Relaxed structures from a DFT study of the aqueous oxidation of the Si-H bond of Si(SiH3)3-H (a cluster model of silicon) by ClO⁻; 3 further explicit waters

They can include metastable forms and fragments. Learned potentials proposed many of the starting structures.

The reactants' complex (1 Cl, 16 H, 4 O and 4 Si atoms, charge -1, singlet), relaxed in B3LYP-D4 in a continuum of water:
25
pbc="F F F"
Si 1.223 2.221 -1.32
Si 0.17 0.282 -2.1
Si -2.151 0.315 -1.788
Si 1.115 -1.643 -1.157
H 0.443 0.17 -3.568
O -0.572 0.801 0.818
Cl -1.345 2.148 1.513
O 0.5 -1.874 3.363
O -1.795 -1.277 1.872
O 1.605 0.443 2.252
H 0.248 3.272 -0.936
H 2.126 1.95 -0.173
H 2.074 2.795 -2.405
H -2.633 1.626 -1.288
H -2.832 0.076 -3.096
H -2.608 -0.761 -0.874
H 2.601 -1.592 -1.24
H 0.739 -1.821 0.265
H 0.664 -2.851 -1.905
H -0.35 -1.794 2.874
H -2.023 -1.872 1.143
H -1.359 -0.482 1.428
H 0.799 0.612 1.666
H 2.347 0.364 1.636
H 1.013 -1.108 3.021

The products' complex (1 Cl, 16 H, 4 O and 4 Si atoms, charge -1, singlet), relaxed in B3LYP-D4 in a continuum of water:
25
pbc="F F F"
Si -1.918 2.263 -0.533
Si -0.385 0.549 -1.034
Si 1.532 1.482 -2.034
Si -1.367 -1.015 -2.483
H 0.423 0.192 1.129
O 0.026 -0.298 0.35
Cl 1.286 -2.029 3.891
O 1.053 0.773 2.538
O 1.905 -2.392 0.75
O -1.403 -1.983 2.128
H -2.309 2.97 -1.783
H -1.319 3.255 0.4
H -3.145 1.71 0.101
H 2.503 0.422 -2.416
H 1.147 2.235 -3.259
H 2.21 2.42 -1.099
H -0.418 -2.119 -2.788
H -2.593 -1.601 -1.876
H -1.741 -0.342 -3.755
H 1.942 1.138 2.405
H 1.194 -0.066 3.045
H 1.265 -1.715 0.448
H 1.8 -2.371 1.725
H -1.047 -1.419 1.411
H -0.641 -2.061 2.742

An intermediate (1 Cl, 16 H, 4 O and 4 Si atoms, charge -1, singlet), relaxed in B3LYP-D4 in a continuum of water:
25
pbc="F F F"
Si 1.606 -2.067 -2.042
Si -0.497 -1.307 -0.982
Si -0.432 0.646 -2.307
Si 0.538 -1.276 1.123
H -1.163 -2.582 -1.392
O -2.2 -0.631 -0.375
Cl -3.115 -1.664 0.678
O 1.279 1.856 3.571
O 0.461 2.627 1.05
O -2.136 1.785 0.87
H 2.196 -3.275 -1.371
H 2.744 -1.091 -2.102
H 1.42 -2.501 -3.468
H -1.565 1.611 -2.233
H 0.801 1.396 -1.93
H -0.282 0.263 -3.74
H 0.892 -2.661 1.553
H -0.239 -0.664 2.238
H 1.824 -0.527 1.028
H 0.997 2.102 2.657
H 0.983 0.939 3.674
H 0.964 2.192 0.345
H -0.469 2.303 0.943
H -2.174 0.895 0.433
H -2.432 1.631 1.78
